Relaxed surfaces of Y3AlN2 (P63/mmc)

Miller indices refer to the conventional cell with roughly a = 3.5 Å, c = 21.0 Å. A slab's termination, or an adsorbate's site, needn't be the most stable one. Unless it was free, the lattice is the bulk crystal's, which may come from another functional.

A (10-15) slab (10 Al, 20 N and 30 Y atoms), relaxed in r2SCAN with the first 23 atoms held:
60
Lattice="3.4818 0 0 1.7409 25.8843 0 0 0 27.3865" pbc="T T F"
Y 1.741 3.282 11.771
Al 3.482 9.314 12.383
N 1.741 0.933 12.56
Y 3.482 6.098 12.552
Y 1.741 11.945 13.032
N 3.482 13.582 12.969
Y 1.741 15.346 12.996
N 3.482 17.111 13.024
Y 1.741 18.748 12.961
N 3.482 3.876 13.432
Y 3.482 24.594 13.44
Al 3.482 21.378 13.609
Y 3.482 1.526 14.222
Al 1.741 7.558 14.834
Y 1.741 4.342 15.003
N 1.741 25.061 15.011
N 1.741 11.826 15.42
Y 3.482 13.59 15.447
Y 3.482 16.992 15.412
Y 3.482 10.188 15.483
N 1.741 15.354 15.475
N 1.741 2.119 15.883
Y 1.741 22.838 15.891
Y 3.482 9.41 7.774
N 1.741 4.209 8.086
Y 1.741 15.553 8.144
Y 1.741 22.123 8.104
N 3.482 17.061 8.171
Y 1.741 18.823 8.213
N 3.482 20.557 8.186
Y 1.741 2.248 8.579
N 3.482 7.586 8.794
Y 3.482 5.151 8.995
Al 3.482 23.956 9.918
N 3.482 2.486 10.086
Al 1.741 10.915 10.138
Y 1.741 7.804 10.167
N 1.741 15.287 10.445
N 1.741 18.801 10.546
Y 3.482 20.487 10.534
Y 3.482 13.645 10.568
Y 3.482 17.072 10.586
Y 3.482 0.408 11.05
N 1.741 5.643 11.109
Al 1.741 22.76 11.653
Al 1.741 19.571 16.385
Al 3.482 6.437 16.559
Y 3.482 25.689 16.603
Y 3.482 2.481 17.518
N 3.482 23.394 17.529
Y 1.741 11.891 17.805
N 3.482 13.618 17.816
N 3.482 10.133 17.859
Y 1.741 15.209 17.854
Y 1.741 8.579 17.986
N 3.482 0.316 18.06
Al 1.741 5.213 18.191
Al 3.482 18.092 18.218
Y 3.482 21.256 18.507
Y 1.741 24.263 19.006

A (10-15) slab (16 Al, 32 N and 48 Y atoms), relaxed in r2SCAN with the first 21 atoms held:
96
Lattice="3.4818 0 0 1.7409 25.8843 0 0 0 34.7397" pbc="T T F"
N 1.741 11.826 15.42
Y 3.482 13.59 15.447
Y 3.482 16.992 15.412
Y 3.482 10.188 15.483
N 1.741 15.354 15.475
N 1.741 2.119 15.883
Y 1.741 22.838 15.891
Al 1.741 19.622 16.06
Y 3.482 25.654 16.673
Al 3.482 5.802 17.286
Y 3.482 2.586 17.454
N 3.482 23.304 17.462
Y 1.741 8.432 17.934
N 3.482 10.069 17.871
Y 1.741 11.834 17.898
N 3.482 13.598 17.926
Y 1.741 15.235 17.863
N 3.482 0.363 18.334
Y 3.482 21.082 18.342
Al 3.482 17.866 18.511
Y 1.741 23.898 19.124
Y 3.482 9.439 7.793
N 1.741 4.188 8.08
Y 1.741 15.588 8.107
N 3.482 17.099 8.154
Y 1.741 18.862 8.219
N 3.482 20.617 8.232
Y 1.741 22.176 8.253
Y 1.741 2.215 8.526
N 3.482 7.576 8.756
Y 3.482 5.159 8.951
N 3.482 2.391 10.057
Y 1.741 7.793 10.135
Al 1.741 10.91 10.16
N 1.741 15.276 10.404
Y 3.482 13.633 10.542
N 1.741 18.78 10.538
Al 3.482 23.563 10.518
Y 3.482 17.058 10.568
Y 3.482 20.445 10.598
Y 3.482 0.342 11.065
N 1.741 5.629 11.08
Y 1.741 3.265 11.701
Al 3.482 9.519 12.166
Al 1.741 22.317 12.328
Y 3.482 6.08 12.533
N 1.741 0.911 12.573
N 3.482 13.601 12.929
Y 1.741 15.333 12.99
N 3.482 17.068 13.009
Y 1.741 18.699 12.958
Y 1.741 11.985 13.057
N 3.482 3.833 13.351
Y 3.482 24.582 13.513
Al 3.482 21 14.083
Y 3.482 1.518 14.221
Y 1.741 4.303 14.978
N 1.741 25.087 15.047
Al 1.741 7.372 15.069
Al 1.741 3.982 19.845
Y 1.741 0.802 19.908
N 1.741 21.556 19.908
N 1.741 8.305 20.337
Y 3.482 10.09 20.345
Y 3.482 13.528 20.332
Y 3.482 6.66 20.401
N 1.741 11.872 20.389
Al 1.741 16.251 20.755
Y 1.741 19.311 20.773
N 3.482 24.467 20.787
Y 3.482 22.146 21.546
Al 3.482 2.57 21.814
N 3.482 19.747 22.276
Y 1.741 24.937 22.36
N 3.482 6.589 22.838
Y 1.741 8.334 22.784
Y 1.741 11.719 22.764
Y 1.741 4.903 22.872
N 3.482 10.099 22.866
Y 3.482 17.474 23.249
N 1.741 22.738 23.253
Al 1.741 1.369 23.618
Al 3.482 14.245 23.844
Y 1.741 20.386 23.915
N 1.741 18.09 24.847
Y 3.482 23.082 24.857
N 1.741 4.872 25.23
Y 3.482 6.63 25.179
N 1.741 8.363 25.181
Y 3.482 9.938 25.227
Y 3.482 3.304 25.317
Al 3.482 0.059 25.355
N 3.482 20.906 25.36
Al 1.741 12.79 25.611
Y 1.741 15.974 25.905
Y 3.482 18.974 26.334

A (10-17) slab (10 Al, 20 N and 30 Y atoms), relaxed in r2SCAN with the first 22 atoms held:
60
Lattice="3.4818 0 0 1.7409 29.8029 0 0 0 25.5518" pbc="T T F"
Al 3.482 11.14 10.983
Y 3.482 22.486 10.975
N 3.482 5.603 11.123
Y 3.482 3.156 11.515
N 3.482 0.708 11.908
Al 1.741 24.974 12.048
Y 1.741 13.628 12.055
N 3.482 15.254 12.262
Y 1.741 28.174 12.41
Y 1.741 16.99 12.58
Y 1.741 5.805 12.749
N 3.482 18.725 12.897
Al 1.741 9.005 13.112
Y 1.741 20.351 13.104
N 1.741 3.468 13.252
Y 1.741 1.02 13.644
N 3.482 28.376 14.036
Y 3.482 11.493 14.184
Al 3.482 22.839 14.176
N 1.741 13.118 14.391
Y 3.482 26.038 14.539
Y 3.482 14.854 14.709
Y 1.741 18.003 7.837
N 3.482 4.704 8.027
N 3.482 19.488 8.113
Y 3.482 2.705 8.196
Y 1.741 21.215 8.424
Y 1.741 9.839 8.489
N 3.482 22.94 8.655
Y 1.741 24.501 8.792
Y 1.741 5.494 9.112
Al 1.741 27.833 9.054
Al 1.741 12.873 9.184
N 1.741 7.9 9.339
N 1.741 2.645 9.737
Y 3.482 15.699 9.902
N 1.741 17.346 10.068
Y 1.741 0.441 10.313
Y 3.482 19.099 10.493
Al 3.482 26.399 10.517
Y 3.482 7.926 10.705
N 1.741 20.834 10.717
Al 3.482 7.592 14.649
Y 3.482 3.682 14.914
N 1.741 16.611 15.108
Y 3.482 18.261 15.264
N 3.482 1.363 15.493
Y 1.741 28.698 15.688
Al 1.741 21.052 15.981
Al 1.741 6.138 16.083
N 1.741 26.314 16.219
Y 1.741 9.476 16.385
N 3.482 11.033 16.514
Y 1.741 12.75 16.738
Y 1.741 24.032 16.769
Y 1.741 1.326 17.051
N 3.482 14.467 17.059
N 3.482 28.974 17.224
Y 1.741 15.965 17.342
Y 3.482 26.886 17.834

A (10-17) slab (10 Al, 20 N and 30 Y atoms), relaxed in r2SCAN with the first 22 atoms held:
60
Lattice="3.4818 0 0 1.7409 29.8029 0 0 0 25.8037" pbc="T T F"
N 3.482 9.875 10.983
Y 3.482 7.427 11.375
N 3.482 4.979 11.767
Y 1.741 17.9 11.915
Al 1.741 29.245 11.908
N 3.482 19.525 12.122
Y 3.482 2.642 12.27
Y 1.741 21.261 12.44
Y 1.741 10.076 12.609
N 3.482 22.996 12.757
Al 1.741 13.276 12.972
Y 1.741 24.622 12.964
N 1.741 7.739 13.112
Y 1.741 5.291 13.504
N 1.741 2.844 13.896
Y 3.482 15.764 14.044
Al 3.482 27.11 14.036
N 1.741 17.389 14.251
Y 1.741 0.507 14.399
Y 3.482 19.125 14.568
Y 3.482 7.941 14.738
N 1.741 20.861 14.886
Y 1.741 22.313 7.7
N 3.482 23.791 7.984
Y 3.482 6.985 8.132
Y 1.741 14.057 8.295
Y 1.741 25.527 8.311
N 3.482 27.247 8.527
Y 1.741 28.804 8.654
Al 3.482 2.311 8.911
Al 1.741 17.207 8.968
N 1.741 12.099 9.224
Y 1.741 9.811 9.295
N 1.741 7.088 9.556
Y 3.482 19.985 9.76
N 1.741 21.638 9.916
Y 1.741 4.692 10.15
Al 1.741 0.887 10.393
Y 3.482 23.404 10.359
Y 3.482 12.311 10.624
Al 3.482 15.553 10.588
N 1.741 25.137 10.592
Y 3.482 26.836 10.862
Al 3.482 11.84 14.481
Y 3.482 22.524 15.111
N 3.482 5.675 15.348
Y 3.482 3.2 15.598
Al 1.741 25.305 15.817
Al 1.741 10.397 15.94
N 3.482 0.863 16.067
Y 1.741 13.742 16.226
N 3.482 15.299 16.357
Y 1.741 17.023 16.597
Y 1.741 5.657 16.917
N 3.482 18.741 16.911
Y 1.741 28.232 17
N 1.741 3.567 17.066
Y 1.741 20.249 17.174
Y 1.741 1.235 17.63
N 3.482 28.96 18.008

A (10-16) slab (10 Al, 20 N and 30 Y atoms), relaxed in r2SCAN with the first 24 atoms held:
60
Lattice="3.4818 0 0 0 27.7491 0 0 0 26.4179" pbc="T T F"
Y 1.741 2.849 11.228
Al 1.741 6.067 11.344
Al 0 19.942 11.344
Y 0 23.16 11.461
N 1.741 0.557 11.909
Y 0 8.63 12.223
N 1.741 10.266 12.304
Y 0 12.021 12.488
Y 1.741 25.896 12.488
N 1.741 13.776 12.671
Y 0 15.413 12.753
N 1.741 23.486 13.066
Y 0 0.883 13.515
Al 0 4.101 13.631
Al 1.741 17.976 13.631
Y 1.741 21.194 13.747
N 0 26.34 14.195
Y 1.741 6.664 14.509
N 0 8.301 14.591
Y 1.741 10.055 14.774
Y 0 23.93 14.774
N 0 11.81 14.957
Y 1.741 13.447 15.039
N 0 21.52 15.353
Y 0 12.689 7.683
N 1.741 14.199 7.861
Y 1.741 1.717 8.009
Y 0 15.933 8.069
N 1.741 17.673 8.194
Y 0 19.242 8.171
Y 0 4.661 8.844
N 1.741 27.424 8.768
Y 1.741 25.246 9.17
Al 0 7.7 9.403
Al 1.741 21.518 9.445
N 0 2.43 9.572
Y 1.741 10.539 9.907
N 0 12.197 9.957
Y 0 0.084 10.27
Y 1.741 13.963 10.252
N 0 15.726 10.377
Y 1.741 17.416 10.524
N 0 25.422 10.689
Al 1.741 2.805 15.272
Y 1.741 26.733 15.765
Y 0 19.211 16.008
Al 0 15.865 16.21
N 1.741 24.589 16.517
Al 0 1.488 16.839
Y 0 4.835 16.847
N 1.741 6.402 16.857
Y 0 8.158 16.973
N 1.741 9.876 17.137
Y 0 11.461 17.309
N 1.741 19.343 17.377
Y 1.741 21.777 17.361
Al 1.741 14.303 17.939
Y 0 24.636 18.052
Y 1.741 17.483 18.388
N 0 22.655 18.375

A (10-15) slab (10 Al, 20 N and 30 Y atoms), relaxed in r2SCAN with the first 22 atoms held:
60
Lattice="3.4818 0 0 1.7409 25.8843 0 0 0 26.9424" pbc="T T F"
Al 1.741 23.135 11.327
Y 1.741 3.282 11.939
Al 3.482 9.314 12.552
N 1.741 0.933 12.729
Y 3.482 6.098 12.721
N 3.482 13.582 13.137
Y 1.741 18.748 13.129
Y 1.741 11.945 13.2
Y 1.741 15.346 13.165
N 3.482 17.111 13.193
N 3.482 3.876 13.601
Y 3.482 24.594 13.609
Al 3.482 21.378 13.778
Y 3.482 1.526 14.39
Al 1.741 7.558 15.003
Y 1.741 4.342 15.172
N 1.741 25.061 15.18
N 1.741 11.826 15.588
Y 3.482 13.59 15.616
N 1.741 15.354 15.644
Y 3.482 16.992 15.58
Y 3.482 10.188 15.651
Y 3.482 9.379 7.797
Al 3.482 12.586 7.953
Y 1.741 22.124 8.208
N 1.741 4.23 8.253
Y 1.741 15.488 8.312
N 3.482 17.07 8.362
Y 1.741 18.801 8.395
N 3.482 20.556 8.368
Y 1.741 2.261 8.771
N 3.482 7.616 8.961
Y 3.482 5.162 9.179
Al 3.482 24.399 9.432
Al 1.741 11.189 9.822
N 3.482 2.561 10.286
Y 1.741 7.86 10.311
N 1.741 15.349 10.661
N 1.741 18.855 10.73
Y 3.482 20.552 10.711
Y 3.482 13.71 10.764
Y 3.482 17.086 10.751
Y 3.482 0.45 11.193
N 1.741 5.678 11.273
N 1.741 2.16 16.14
Y 1.741 22.8 16.13
Al 1.741 19.578 16.565
Y 3.482 25.671 16.779
Al 3.482 6.184 17.035
Y 3.482 2.469 17.64
N 3.482 23.399 17.727
N 3.482 10.132 17.984
Y 1.741 11.899 17.968
N 3.482 13.616 17.985
Y 1.741 15.215 18.019
Y 1.741 8.565 18.134
N 3.482 0.341 18.236
Al 3.482 18.101 18.391
Y 3.482 21.256 18.732
Y 1.741 24.275 19.203

A (10-14) slab (8 Al, 16 N and 24 Y atoms), relaxed in r2SCAN with the first 15 atoms held:
48
Lattice="3.4818 0 0 0 24.2522 0 0 0 25.6504" pbc="T T F"
Y 0 17.872 11.024
Y 1.741 12.007 11.138
N 0 6.869 11.668
N 1.741 9.885 12.238
Y 0 4.747 12.768
Y 1.741 23.134 12.882
N 0 21.511 13.11
Al 0 1.564 13.261
Y 1.741 7.627 13.261
Al 0 13.69 13.261
Y 1.741 19.753 13.261
N 0 17.995 13.412
Y 1.741 16.373 13.64
Y 0 10.508 13.754
N 1.741 5.369 14.284
Y 1.741 1.699 7.729
N 0 0.184 7.917
Y 1.741 22.653 8.116
Y 1.741 10.288 8.174
Al 0 16.485 8.337
N 0 20.947 8.272
Y 0 13.326 8.369
Y 1.741 19.371 8.393
N 1.741 8.453 9.312
Al 0 3.663 9.513
N 0 11.278 9.552
Y 1.741 6.344 10.051
Y 0 0.312 10.263
Al 1.741 15.212 10.29
N 1.741 22.912 10.438
Y 0 9.103 10.702
Y 0 21.214 10.665
N 1.741 19.455 10.763
Al 1.741 2.61 11.298
N 0 8.503 14.843
Y 1.741 3.293 15.298
Al 1.741 12.631 15.265
Y 0 21.592 15.5
N 1.741 20.005 15.617
Al 1.741 0.196 15.672
Y 0 18.302 15.766
N 1.741 16.553 15.951
Y 0 6.062 16.216
Y 1.741 8.969 16.341
Y 0 15.01 16.251
N 0 3.633 16.646
N 1.741 7.081 17.068
Y 0 1.982 17.892

A (10-13) slab (16 Al, 32 N and 48 Y atoms), relaxed in r2SCAN with the first 34 atoms held:
96
Lattice="6.9636 0 0 1.7409 22.9024 0 0 0 26.3807" pbc="T T F"
N 1.741 21.059 11.455
N 5.223 21.059 11.455
N 1.741 6.347 11.694
N 5.223 6.347 11.694
Y 3.482 19.329 11.805
Y 6.964 19.329 11.805
N 3.482 9.409 11.916
N 6.964 9.409 11.916
N 1.741 17.6 12.156
N 5.223 17.6 12.156
Al 1.741 13.306 12.498
Al 5.223 13.306 12.498
Y 3.482 16.014 12.568
Y 6.964 16.014 12.568
Y 1.741 4.365 13.03
Y 5.223 4.365 13.03
Y 3.482 7.283 13.19
Y 6.964 7.283 13.19
Y 1.741 10.201 13.351
Y 5.223 10.201 13.351
Y 1.741 21.454 13.813
Y 5.223 21.454 13.813
Al 1.741 1.259 13.883
Al 5.223 1.259 13.883
N 3.482 19.868 14.225
N 6.964 19.868 14.225
N 3.482 5.156 14.464
N 6.964 5.156 14.464
Y 1.741 18.138 14.575
Y 5.223 18.138 14.575
N 1.741 8.218 14.687
N 5.223 8.218 14.687
N 3.482 16.409 14.926
N 6.964 16.409 14.926
Y 7.063 9.65 7.921
Y 5.158 12.491 7.853
Y 6.966 0.729 8.237
Y 1.637 12.854 8.18
Y 3.479 0.891 8.451
N 3.48 22.219 8.746
N 6.962 22.221 8.74
N 6.992 7.831 9.11
N 5.385 10.708 9.129
Y 5.221 20.537 9.142
N 1.594 10.866 9.194
Y 1.739 20.478 9.154
N 3.477 7.389 9.386
N 3.452 18.81 9.493
N 6.98 18.81 9.491
Y 1.732 17.236 9.775
Y 5.216 17.286 9.759
Al 1.454 2.912 9.913
Al 5.509 2.913 9.905
Al 3.782 14.385 9.954
Al 6.537 14.415 9.958
Y 6.968 5.746 10.095
Y 3.486 5.487 10.226
Y 5.154 8.436 10.316
Y 1.83 8.418 10.376
Y 3.49 11.334 10.547
Y 6.927 11.398 10.725
Y 3.48 22.655 11.066
Y 6.965 22.651 11.057
Al 3.487 2.222 11.611
Al 6.958 2.063 11.994
Al 3.487 12.503 14.387
Al 6.959 12.344 14.77
Y 1.743 14.813 15.315
Y 5.221 14.817 15.324
Y 3.518 3.167 15.656
Y 6.956 3.231 15.834
Y 1.651 6.147 16.005
Y 5.292 6.13 16.065
Y 6.959 9.078 16.155
Y 3.478 8.82 16.285
Al 3.909 0.151 16.423
Al 6.664 0.181 16.427
Al 2.028 11.653 16.468
Al 4.936 11.652 16.475
Y 3.491 20.232 16.606
Y 6.97 20.181 16.622
N 1.77 18.658 16.887
N 5.206 18.658 16.89
N 6.969 7.177 16.995
N 1.887 3.699 17.187
Y 6.966 16.93 17.238
Y 3.483 16.99 17.227
N 5.06 3.858 17.251
N 3.453 6.735 17.271
N 1.742 15.249 17.635
N 5.224 15.247 17.641
Y 6.966 13.674 17.93
Y 3.48 13.836 18.144
Y 1.845 1.712 18.2
Y 5.288 2.074 18.527
Y 3.383 4.915 18.46

A (10-19) slab (12 Al, 24 N and 36 Y atoms), relaxed in r2SCAN with the first 27 atoms held:
72
Lattice="3.4818 0 0 1.7409 34.339 0 0 0 25.9235" pbc="T T F"
Y 1.741 24.807 10.883
Al 1.741 32.796 11.345
N 3.482 26.49 11.413
Y 3.482 11.305 11.512
N 3.482 8.923 11.721
Y 3.482 6.446 11.807
Y 3.482 19.154 11.794
Y 1.741 28.077 11.82
N 3.482 3.969 11.893
Y 3.482 1.587 12.102
N 1.741 20.741 12.201
Al 3.482 14.435 12.269
Y 3.482 22.424 12.731
Al 3.482 30.413 13.193
N 1.741 24.107 13.261
Y 1.741 8.922 13.36
N 1.741 6.54 13.569
Y 1.741 16.771 13.641
N 1.741 1.586 13.74
Y 1.741 4.063 13.655
Y 3.482 25.694 13.668
Y 3.482 33.543 13.949
N 3.482 18.358 14.048
Al 1.741 12.052 14.116
Y 1.741 20.041 14.578
Al 1.741 28.03 15.04
N 3.482 21.724 15.109
Y 3.482 15.707 7.597
N 3.482 31.66 7.937
Y 1.741 32.874 7.863
Y 3.482 24.026 8.13
Y 3.482 11.159 8.215
N 3.482 13.623 8.239
Y 3.482 6.662 8.359
N 3.482 8.819 8.461
N 1.741 25.457 8.599
Al 3.482 1.785 8.771
Al 3.482 18.798 8.774
Y 3.482 27.165 9.115
Y 1.741 13.703 9.646
N 1.741 28.727 9.634
N 1.741 11.293 9.73
Y 3.482 30.424 9.708
N 1.741 6.382 9.892
Y 1.741 21.478 9.906
Al 1.741 0.158 10.019
Y 1.741 8.874 9.984
Al 1.741 16.933 10.134
Y 1.741 3.993 10.23
N 3.482 23.112 10.257
Y 3.482 6.533 15.237
Al 3.482 10.404 15.44
Y 3.482 14.32 15.441
Y 3.482 1.645 15.478
Y 1.741 23.367 15.533
N 3.482 4.143 15.574
N 1.741 33.581 15.733
Y 1.741 31.184 15.79
N 1.741 15.991 15.959
Y 3.482 17.69 16.411
Al 3.482 26.138 16.635
Al 1.741 8.775 16.718
N 1.741 19.436 16.848
N 1.741 1.704 17.001
Y 1.741 3.857 17.108
N 3.482 31.252 17.195
Y 3.482 33.702 17.248
Y 3.482 20.829 17.31
Y 1.741 12.007 17.368
N 3.482 13.593 17.714
Y 3.482 29.138 17.76
Y 1.741 15.15 18.136

A (10-16) slab (10 Al, 20 N and 30 Y atoms), relaxed in r2SCAN with the first 22 atoms held:
60
Lattice="3.4818 0 0 0 27.7491 0 0 0 26.2832" pbc="T T F"
Y 1.741 2.079 11.196
Y 0 15.953 11.196
N 1.741 17.708 11.379
Y 0 19.345 11.461
N 1.741 27.418 11.774
Y 0 4.815 12.223
Al 0 8.033 12.339
Al 1.741 21.908 12.339
Y 1.741 25.126 12.455
N 0 2.523 12.903
Y 1.741 10.596 13.217
N 0 12.232 13.298
Y 0 0.113 13.482
Y 1.741 13.987 13.482
N 0 15.742 13.665
Y 1.741 17.379 13.747
N 0 25.452 14.061
Y 1.741 2.849 14.509
Al 1.741 6.067 14.625
Al 0 19.942 14.625
Y 0 23.16 14.741
N 1.741 0.557 15.19
Y 0 8.48 7.542
Y 1.741 1.381 7.996
Al 0 11.696 8.015
N 0 6.595 8.612
Y 1.741 14.558 8.642
N 0 16.145 8.823
Y 0 4.322 8.899
Y 1.741 17.856 8.997
N 0 19.617 9.116
Y 1.741 21.178 9.131
Al 1.741 24.526 9.129
N 0 1.599 9.399
Al 1.741 10.155 9.728
Y 1.741 6.928 9.994
Y 0 27.004 10.18
N 1.741 4.523 10.527
Al 0 23.219 10.707
Y 0 12.582 10.936
N 1.741 14.215 10.966
Y 0 8.59 15.446
N 1.741 10.283 15.59
Y 0 12.045 15.715
Y 1.741 25.947 15.742
N 1.741 13.808 16.003
Y 0 15.472 16.062
N 1.741 23.638 16.376
Al 0 4.545 16.465
Al 1.741 18.294 16.539
Y 0 0.791 16.771
N 0 26.446 17.163
Y 1.741 21.301 17.5
Y 1.741 6.77 17.799
N 0 8.34 17.778
Y 1.741 10.077 17.899
Y 0 24.146 17.906
N 0 11.814 18.106
Y 1.741 13.322 18.28
N 0 22.106 18.449

A (1 0 -1 10) slab (12 Al, 24 N and 36 Y atoms), relaxed in r2SCAN with the first 30 atoms held:
72
Lattice="3.4818 0 0 0 36.7685 0 0 0 25.0889" pbc="T T F"
N 0 12.859 10.537
Y 0 20.205 10.526
Y 0 0.996 11.101
N 0 30.419 11.112
Y 1.741 14.513 11.151
Y 0 28.03 11.201
Y 0 32.897 11.151
N 0 35.375 11.19
Y 0 8.821 11.776
N 0 16.167 11.765
Al 0 4.084 12.014
Al 1.741 22.468 12.014
N 1.741 10.386 12.262
Y 1.741 17.732 12.251
N 1.741 27.946 12.838
Y 1.741 35.292 12.826
Y 0 12.04 12.877
Y 1.741 25.557 12.927
Y 1.741 30.424 12.877
N 1.741 32.903 12.916
Y 1.741 6.348 13.502
N 1.741 13.694 13.491
Al 1.741 1.611 13.739
Al 0 19.996 13.739
N 0 7.913 13.988
Y 0 15.259 13.977
Y 1.741 9.567 14.602
N 0 25.473 14.563
Y 0 27.951 14.602
Y 0 32.819 14.552
Y 0 5.588 7.413
Y 0 33.265 7.737
Y 0 1.018 7.808
Y 1.741 19.563 7.796
N 0 35.428 7.923
N 0 3.473 7.951
N 0 21.091 8.316
Y 0 13.844 8.384
Al 0 8.641 8.736
Y 1.741 22.654 8.784
N 1.741 15.207 8.907
N 1.741 1.073 9.319
N 1.741 32.932 9.314
Y 1.741 3.487 9.363
Y 0 16.934 9.423
Y 1.741 30.595 9.419
Y 1.741 35.411 9.451
Al 1.741 25.873 9.567
N 1.741 18.596 9.933
Al 1.741 6.706 9.99
Y 1.741 11.237 10.037
Al 0 24.208 10.795
Y 0 23.086 14.571
N 0 30.409 14.81
Al 0 36.616 14.978
N 0 11.251 15.309
Al 1.741 17.625 15.411
Y 0 3.898 15.483
N 1.741 5.592 15.635
Y 1.741 12.847 15.753
N 1.741 23.07 15.987
N 1.741 27.895 16.101
Al 1.741 34.931 16.144
Y 0 7.127 16.248
Y 1.741 25.523 16.17
Y 1.741 30.06 16.324
Y 1.741 20.961 16.479
N 1.741 8.798 16.843
Al 0 15.928 16.815
Y 1.741 1.367 17.208
N 0 2.583 17.195
Y 0 10.214 17.395

A (21-30) slab (18 Al, 36 N and 54 Y atoms), relaxed in r2SCAN with the first 44 atoms held:
108
Lattice="9.212 0 0 0 21.0402 0 0 0 26.6969" pbc="T T F"
Y 1.316 2.744 11.449
Y 1.316 7.776 11.449
N 1.316 11.97 11.449
N 1.316 19.59 11.449
N 3.29 1.45 11.829
N 3.29 9.07 11.829
Y 3.29 13.264 11.829
Y 3.29 18.296 11.829
Y 5.264 0 12.209
Al 5.264 5.26 12.209
Y 5.264 10.52 12.209
Al 5.264 15.78 12.209
Y 7.238 2.744 12.589
Y 7.238 7.776 12.589
N 7.238 11.97 12.589
N 7.238 19.59 12.589
N 0 1.45 12.969
N 0 9.07 12.969
Y 0 13.264 12.969
Y 0 18.296 12.969
Y 1.974 0 13.348
Al 1.974 5.26 13.348
Y 1.974 10.52 13.348
Al 1.974 15.78 13.348
Y 3.948 2.744 13.728
Y 3.948 7.776 13.728
N 3.948 11.97 13.728
N 3.948 19.59 13.728
N 5.922 1.45 14.108
N 5.922 9.07 14.108
Y 5.922 13.264 14.108
Y 5.922 18.296 14.108
Y 7.896 0 14.488
Al 7.896 5.26 14.488
Y 7.896 10.52 14.488
Al 7.896 15.78 14.488
Y 0.658 2.744 14.868
Y 0.658 7.776 14.868
N 0.658 11.97 14.868
N 0.658 19.59 14.868
N 2.632 1.45 15.248
N 2.632 9.07 15.248
Y 2.632 13.264 15.248
Y 2.632 18.296 15.248
Y 2.178 2.643 8.138
Y 2.178 7.877 8.138
N 3.928 1.42 8.675
N 3.928 9.1 8.675
Y 5.832 10.603 8.912
Y 5.832 20.957 8.912
Y 8.096 2.617 9.095
Y 8.096 7.903 9.095
Al 0.46 5.26 9.247
N 7.773 12.042 9.426
N 7.773 19.518 9.426
Y 0.387 13.197 9.538
Y 0.387 18.363 9.538
N 0.8 1.545 9.567
N 0.8 8.975 9.567
Y 2.687 0.056 10.038
Y 2.687 10.464 10.038
Al 6.882 5.26 10.153
Y 4.731 2.767 10.298
Al 2.905 5.26 10.307
Y 4.731 7.753 10.298
N 4.634 11.857 10.369
N 4.634 19.703 10.369
N 6.642 1.373 10.53
N 6.642 9.148 10.53
Y 6.461 13.259 10.701
Y 6.461 18.301 10.701
Al 1.491 15.78 10.85
Y 8.545 10.542 11.077
Y 8.545 21.018 11.077
Al 8.061 15.78 11.47
Al 8.871 5.26 11.97
Al 4.289 15.78 14.727
Al 5.099 5.26 15.226
Y 4.615 0.022 15.62
Y 4.615 10.498 15.62
Al 2.457 5.26 15.847
Y 6.699 2.739 15.996
Y 6.699 7.781 15.996
N 6.518 11.893 16.167
N 6.518 19.668 16.167
N 8.526 1.337 16.328
N 8.526 9.183 16.328
Y 8.429 13.287 16.398
Al 1.043 15.78 16.39
Y 8.429 18.274 16.398
Al 6.278 15.78 16.544
Y 1.261 10.576 16.658
Y 1.261 20.984 16.658
N 3.148 12.066 17.13
N 3.148 19.495 17.13
Y 3.561 2.677 17.159
Y 3.561 7.843 17.159
N 5.387 1.522 17.271
N 5.387 8.998 17.271
Al 3.488 15.78 17.45
Y 5.064 13.137 17.602
Y 5.064 18.423 17.602
Y 7.328 0.083 17.785
Y 7.328 10.437 17.785
N 0.02 11.94 18.022
N 0.02 19.62 18.022
Y 1.77 13.163 18.559
Y 1.77 18.397 18.559

A (11-24) slab (14 Al, 28 N and 42 Y atoms), relaxed in r2SCAN with the first 30 atoms held:
84
Lattice="6.0307 0 0 0 22.1626 0 0 0 26.4135" pbc="T T F"
Y 5.026 5.741 11.29
Y 1.005 16.822 11.29
Y 2.01 0.417 11.362
Y 4.02 11.499 11.362
N 1.005 6.97 11.697
N 5.026 18.051 11.697
Al 0 2.806 12.153
Y 3.015 8.346 12.153
Al 0 13.887 12.153
Y 3.015 19.428 12.153
N 5.026 9.723 12.608
N 1.005 20.804 12.608
Y 2.01 5.194 12.943
Y 4.02 16.275 12.943
Y 1.005 10.952 13.015
Y 5.026 22.033 13.015
N 4.02 6.423 13.35
N 2.01 17.504 13.35
Al 3.015 2.259 13.805
Y 0 7.799 13.805
Al 3.015 13.34 13.805
Y 0 18.881 13.805
N 2.01 9.176 14.261
N 4.02 20.257 14.261
Y 5.026 4.647 14.596
Y 1.005 15.728 14.596
Y 4.02 10.405 14.668
Y 2.01 21.486 14.668
N 1.005 5.876 15.002
N 5.026 16.957 15.002
N 3.752 0.298 7.963
Y 5.347 6.766 8.05
N 2.279 11.379 7.963
Y 0.684 17.847 8.05
Y 2 1.388 8.062
Y 4.031 12.469 8.062
N 1.016 7.874 8.63
N 5.015 18.955 8.63
Y 2.873 9.455 8.799
Y 3.157 20.536 8.799
Al 0.335 3.746 9.448
N 4.926 10.855 9.401
Al 5.695 14.827 9.448
N 1.105 21.936 9.401
Y 5.065 0.912 9.566
Y 0.966 11.993 9.566
Y 2.092 6.272 9.694
Y 3.939 17.353 9.694
N 4.124 7.444 9.867
N 1.906 18.526 9.867
Y 6.009 8.911 10.454
Y 0.022 19.992 10.454
Al 3.152 3.287 10.578
Al 2.879 14.369 10.578
N 1.989 10.206 10.914
N 4.041 21.287 10.914
Al 0.148 1.88 14.956
Al 5.883 12.962 14.956
Y 3.006 7.26 15.408
Y 3.025 18.342 15.408
N 4.974 8.631 15.975
N 1.056 19.712 15.975
Al 3.724 1.444 16.328
Y 2.092 4.059 16.267
Y 0.922 9.838 16.347
Al 2.307 12.525 16.328
Y 3.938 15.141 16.267
Y 5.109 20.919 16.347
N 4.043 5.319 16.849
N 1.988 16.4 16.849
Y 0.018 6.703 17.044
Y 6.012 17.784 17.044
Al 1.173 1.13 17.265
Al 4.858 12.211 17.265
N 2.072 8.042 17.475
N 3.959 19.123 17.475
Y 3.881 9.303 17.919
Y 2.15 20.384 17.919
Y 5.344 3.627 18.049
Y 0.687 14.709 18.049
N 1.055 4.957 18.062
N 4.976 16.038 18.062
Y 2.788 6.182 18.642
Y 3.243 17.264 18.642
